Relaxed structures: P-3m1 PtSe2(0001) on P63/mmc AuSn(0001)

4 cells of PtSe2(0001) on 3 of AuSn(0001), with [2-1-10] along [1-100]; the film is strained by +0.6% and +0.6% in the plane and −1.0% along its normal. The learned potential PET-MAD placed the film on the substrate, for up to three pairs of terminations. DFT then relaxed up to 6 Å on each side of the interface, with the rest of the substrate held and the rest of the film rigid, and the same atoms of each slab alone.

The interface (15 Au, 12 Pt, 24 Se and 15 Sn atoms), relaxed in r2SCAN+rVV10:
66
Lattice="0 7.5072 0 -6.5014 -3.7536 0 0 0 40.96" pbc="T T F"
Sn -4.341 -2.502 6.606
Sn -2.174 1.251 6.606
Sn -0.007 5.005 6.606
Au -4.341 0 7.792
Au -0.006 0 7.792
Au -2.173 3.754 7.792
Sn -2.17 -1.251 9.24
Sn -4.337 2.502 9.24
Sn -0.003 2.502 9.24
Au -4.337 -0.001 10.669
Au -0.003 0 10.669
Au -2.17 3.753 10.669
Sn -4.334 -2.502 12.078
Sn -2.167 1.251 12.078
Sn 0 5.005 12.078
Au -4.334 0 13.474
Au 0 0 13.474
Au -2.167 3.754 13.474
Sn -6.479 -1.218 14.9
Sn -4.359 2.506 14.897
Sn -2.158 6.231 14.894
Au -4.194 0.036 16.274
Au -0.063 0.095 16.259
Au -2.197 3.63 16.269
Sn -0.008 5.022 17.454
Sn -4.334 -2.489 17.635
Sn -2.17 1.262 18.048
Au -4.543 -0.005 18.968
Au -6.386 3.622 18.966
Au -2.098 3.942 18.972
Se -5.396 -0.543 21.274
Se -2.176 1.29 21.291
Se -5.484 3.175 21.274
Se -2.153 4.994 21.268
Pt -3.281 -0.567 22.598
Pt -0.017 1.265 22.599
Pt -3.235 3.176 22.596
Pt -0.01 5.045 22.585
Se -4.343 -2.462 23.872
Se -1.132 -0.607 23.884
Se -4.344 1.336 23.881
Se -1.059 3.148 23.881
Se -5.431 -0.586 26.444
Se -2.18 1.29 26.444
Se -5.431 3.167 26.444
Se -2.18 5.044 26.444
Pt -3.264 -0.585 27.735
Pt -0.013 1.292 27.735
Pt -3.264 3.168 27.735
Pt -0.013 5.045 27.735
Se -4.347 -2.462 29.023
Se -1.096 -0.586 29.023
Se -4.347 1.291 29.023
Se -1.096 3.168 29.023
Se -5.427 -0.592 31.714
Se -2.176 1.285 31.714
Se -5.427 3.162 31.714
Se -2.176 5.038 31.714
Pt -3.259 -0.591 32.988
Pt -0.008 1.285 32.988
Pt -3.259 3.162 32.988
Pt -0.008 5.039 32.988
Se -4.343 -2.469 34.281
Se -1.092 -0.592 34.281
Se -4.343 1.285 34.281
Se -1.092 3.162 34.281

The strained slab of P-3m1 PtSe2(0001) alone (12 Pt and 24 Se atoms), relaxed in r2SCAN+rVV10:
36
Lattice="0 7.5072 0 -6.5014 -3.7536 0 0 0 26.88" pbc="T T F"
Se -5.42 -0.578 6.897
Se -2.169 1.298 6.897
Se -5.42 3.175 6.897
Se -2.169 5.052 6.897
Pt -3.253 -0.578 8.193
Pt -0.002 1.298 8.193
Pt -3.253 3.175 8.193
Pt -0.002 5.052 8.193
Se -4.337 -2.457 9.469
Se -1.086 -0.58 9.469
Se -4.337 1.297 9.469
Se -1.086 3.174 9.469
Se -5.421 -0.573 12.146
Se -2.171 1.304 12.146
Se -5.421 3.181 12.146
Se -2.171 5.058 12.146
Pt -3.255 -0.572 13.436
Pt -0.004 1.305 13.436
Pt -3.255 3.182 13.436
Pt -0.004 5.059 13.436
Se -4.338 -2.449 14.724
Se -1.087 -0.572 14.724
Se -4.338 1.305 14.724
Se -1.087 3.182 14.724
Se -5.418 -0.578 17.415
Se -2.167 1.299 17.415
Se -5.418 3.175 17.415
Se -2.167 5.052 17.415
Pt -6.501 -2.455 18.689
Pt -3.25 -0.578 18.689
Pt -6.501 1.299 18.689
Pt -3.25 3.176 18.689
Se -4.334 -2.455 19.983
Se -1.083 -0.578 19.983
Se -4.334 1.298 19.983
Se -1.083 3.175 19.983

The interface (15 Au, 12 Pt, 24 Se and 15 Sn atoms), relaxed in r2SCAN+rVV10:
66
Lattice="0 7.5072 0 -6.5014 -3.7536 0 0 0 43.2" pbc="T T F"
Au -4.341 -0.011 7.603
Au -2.173 3.743 7.603
Au -0.006 7.496 7.603
Sn -2.172 1.244 8.774
Sn -4.339 4.998 8.774
Sn -0.005 4.998 8.774
Au -6.499 -3.75 10.412
Au -4.332 0.003 10.412
Au -2.164 3.757 10.412
Sn -6.499 -1.25 11.771
Sn -2.165 -1.25 11.771
Sn -4.332 2.504 11.771
Au -4.334 0 13.211
Au 0 0 13.211
Au -2.167 3.754 13.211
Sn -4.334 -2.502 14.608
Sn -2.167 1.251 14.608
Sn 0 5.005 14.608
Au -4.336 -0.011 16.015
Au -0.012 0.004 16.01
Au -2.176 3.764 16.002
Sn -2.166 -1.251 17.39
Sn -4.358 2.494 17.402
Sn -0.022 2.513 17.423
Au -2.196 3.725 18.837
Au -4.376 0.042 18.861
Au -6.482 3.73 18.855
Sn -4.331 -2.475 19.953
Sn -2.148 1.226 19.988
Sn -0.081 4.998 20.069
Se -5.132 0.611 22.579
Se -1.858 2.44 22.589
Se -5.082 4.362 22.59
Se -1.85 6.221 22.562
Pt -6.181 -1.279 23.889
Pt -2.923 0.6 23.915
Pt -6.2 2.45 23.906
Pt -2.947 4.364 23.894
Se -4.015 -1.244 25.183
Se -0.732 0.585 25.186
Se -4.032 2.482 25.181
Se -0.804 4.314 25.18
Se -5.104 0.595 27.747
Se -1.854 2.471 27.747
Se -5.104 4.348 27.747
Se -1.854 6.225 27.747
Pt -6.189 -1.281 29.038
Pt -2.938 0.596 29.038
Pt -6.189 2.473 29.038
Pt -2.938 4.349 29.038
Se -4.021 -1.281 30.326
Se -0.77 0.595 30.326
Se -4.021 2.472 30.326
Se -0.77 4.349 30.326
Se -5.101 0.589 33.017
Se -1.85 2.466 33.017
Se -5.101 4.343 33.017
Se -1.85 6.22 33.017
Pt -6.184 -1.287 34.291
Pt -2.933 0.59 34.291
Pt -6.184 2.466 34.291
Pt -2.933 4.343 34.291
Se -4.017 -1.288 35.584
Se -0.766 0.589 35.584
Se -4.017 2.466 35.584
Se -0.766 4.343 35.584
